Relaxed crystal structures

Th2Al2C3 (Pnnm), relaxed in r2SCAN+rVV10:
{"group": "Pnnm", "cell": {"a": 5.422, "b": 11.569, "c": 3.502}, "sites": [["Th", "4g", 0.3238, 0.3508, 0], ["Al", "4g", 0.3148, 0.0851, 0], ["C", "2a", 0, 0, 0], ["C", "4g", 0.1684, 0.6878, 0]]}

La2ThC2 (P-3m1), relaxed in r2SCAN+rVV10:
{"group": "P-3m1", "cell": {"a": 3.752, "c": 10.064}, "sites": [["Th", "1a", 0, 0, 0], ["C", "2d", "1/3", "2/3", 0.159], ["La", "2d", "1/3", "2/3", 0.7032]]}

Ba2ThC6 (C2/c), relaxed in r2SCAN+rVV10:
{"group": "C2/c", "cell": {"a": 20.365, "b": 4.232, "c": 8.367, "beta": 101.9}, "sites": [["Th", "4e", 0, 0.0665, 0.25], ["Ba", "8f", 0.1612, 0.4987, 0.0804], ["C", "8f", 0, 0.6197, 0.0487], ["C", "8f", 0.1297, 0.02, 0.3148], ["C", "8f", 0.1929, -0.0038, 0.3464]]}

K2ThC6 (C2/c), relaxed in r2SCAN+rVV10:
{"group": "C2/c", "cell": {"a": 20.381, "b": 4.014, "c": 8.906, "beta": 102.68}, "sites": [["Th", "4e", 0, 0.1085, 0.25], ["K", "8f", 0.178, 0.5028, 0.0888], ["C", "8f", 0, 0.6182, 0.0463], ["C", "8f", 0.1117, -0.1054, 0.3063], ["C", "8f", 0.1717, -0.0064, 0.3356]]}

K2C2 (Immm), relaxed in r2SCAN+rVV10:
{"group": "Immm", "cell": {"a": 4.705, "b": 6.004, "c": 7.284}, "sites": [["K", "4j", 0, 0.5, 0.2485], ["C", "4g", 0, 0.1047, 0]]}

La3Th2C3 (R-3m), relaxed in r2SCAN+rVV10:
{"group": "R-3m", "cell": {"a": 3.766, "c": 48.859}, "sites": [["La", "3a", 0, 0, 0], ["La", "6c", 0, 0, 0.4068], ["Th", "6c", 0, 0, 0.198], ["C", "6c", 0, 0, 0.1021], ["C", "3b", 0, 0, 0.5]]}

Ac3Th6C7 (P-3m1), relaxed in r2SCAN+rVV10:
{"group": "P-3m1", "cell": {"a": 3.816, "c": 29.028}, "sites": [["Ac", "1a", 0, 0, 0], ["Ac", "2d", "1/3", "2/3", 0.8705], ["C", "2c", 0, 0, 0.1807], ["Th", "2d", "1/3", "2/3", 0.2368], ["C", "2d", "1/3", "2/3", 0.7139], ["Th", "2c", 0, 0, 0.3424], ["C", "2d", "1/3", "2/3", 0.393], ["Th", "2d", "1/3", "2/3", 0.5525], ["C", "1b", 0, 0, 0.5]]}

La4Th2C3 (P-3m1), relaxed in r2SCAN+rVV10:
{"group": "P-3m1", "cell": {"a": 3.772, "c": 19.115}, "sites": [["C", "1a", 0, 0, 0], ["Th", "2d", "1/3", "2/3", 0.0797], ["C", "2d", "1/3", "2/3", 0.8342], ["La", "2c", 0, 0, 0.2375], ["La", "2d", "1/3", "2/3", 0.5735]]}

Ba2ThC6 (C2/m), relaxed in r2SCAN+rVV10:
{"group": "C2/m", "cell": {"a": 7.837, "b": 4.07, "c": 11.072, "beta": 98.99}, "sites": [["Th", "2a", 0, 0, 0], ["Ba", "4i", 0.3356, 0, 0.3187], ["C", "4i", 0.7288, 0, 0.1041], ["C", "4i", 0.5964, 0, 0.1605], ["C", "4i", 0.052, 0, 0.4622]]}

Ba2ThC6 (P21/c), relaxed in r2SCAN+rVV10:
{"group": "P2_1/c", "cell": {"a": 19.804, "b": 4.277, "c": 8.404, "beta": 90.16}, "sites": [["Th", "4e", 0.0661, 0.7974, 0.3733], ["Ba", "4e", 0.2277, 0.2503, 0.1224], ["Ba", "4e", 0.4097, 0.7488, 0.3744], ["C", "4e", 0.07, 0.3704, 0.1725], ["C", "4e", 0.0708, 0.1349, 0.0723], ["C", "4e", 0.1959, 0.7752, 0.3711], ["C", "4e", 0.2591, 0.7431, 0.3734], ["C", "4e", 0.3757, 0.2491, 0.1242], ["C", "4e", 0.4391, 0.2502, 0.1246]]}

Ba2ThC6 (Cmmm), relaxed in r2SCAN+rVV10:
{"group": "Cmmm", "cell": {"a": 6.302, "b": 5.746, "c": 19.996}, "sites": [["Ba", "2a", 0, 0, 0], ["Ba", "4k", 0, 0, 0.3222], ["Ba", "2c", 0.5, 0, 0.5], ["Th", "4l", 0, 0.5, 0.1591], ["C", "4l", 0, 0.5, 0.0319], ["C", "8o", 0.1024, 0, 0.1599], ["C", "4l", 0, 0.5, 0.2888], ["C", "4l", 0, 0.5, 0.3518], ["C", "4k", 0, 0, 0.4686]]}

Sr2ThC6 (C2/c), relaxed in r2SCAN+rVV10:
{"group": "C2/c", "cell": {"a": 19.739, "b": 4.112, "c": 8.085, "beta": 102.03}, "sites": [["Th", "4e", 0, 0.0814, 0.25], ["Sr", "8f", 0.1616, 0.4971, 0.0808], ["C", "8f", 0, 0.6258, 0.0489], ["C", "8f", 0.1344, 0.0299, 0.3176], ["C", "8f", 0.1993, -0.0044, 0.3494]]}

Sr2ThC6 (P-1), relaxed in r2SCAN+rVV10:
{"group": "P-1", "cell": {"a": 4.147, "b": 7.537, "c": 10.916, "alpha": 105.7, "beta": 99.24, "gamma": 89.54}, "sites": [["Sr", "2i", 0.0615, 0.4252, 0.1636], ["Sr", "2i", 0.1952, 0.2356, 0.4835], ["Th", "2i", 0.4813, 0.921, 0.1548], ["C", "2i", -0.0014, 0.1451, 0.7022], ["C", "2i", 0.1118, 0.0163, 0.9673], ["C", "2i", 0.2625, 0.8281, 0.3671], ["C", "2i", 0.3212, 0.5762, 0.6422], ["C", "2i", 0.4204, 0.7365, 0.7077], ["C", "2i", 0.49, 0.5838, 0.032]]}

Sr2ThC6 (I4/mmm), relaxed in r2SCAN+rVV10:
{"group": "I4/mmm", "cell": {"a": 3.915, "c": 19.954}, "sites": [["Th", "2a", 0, 0, 0], ["Sr", "4e", 0, 0, 0.3324], ["C", "4e", 0, 0, 0.13], ["C", "4e", 0, 0, 0.1931], ["C", "4e", 0, 0, 0.4673]]}

Sr2ThC6 (P21/c), relaxed in r2SCAN+rVV10:
{"group": "P2_1/c", "cell": {"a": 19.04, "b": 4.138, "c": 8.125, "beta": 90.02}, "sites": [["Th", "4e", 0.0691, 0.8184, 0.3722], ["Sr", "4e", 0.2333, 0.2521, 0.1224], ["Sr", "4e", 0.4127, 0.7474, 0.3747], ["C", "4e", 0.0756, 0.376, 0.1725], ["C", "4e", 0.0763, 0.1269, 0.073], ["C", "4e", 0.204, 0.7887, 0.3707], ["C", "4e", 0.2692, 0.742, 0.3737], ["C", "4e", 0.3763, 0.2493, 0.1242], ["C", "4e", 0.4422, 0.2498, 0.1249]]}
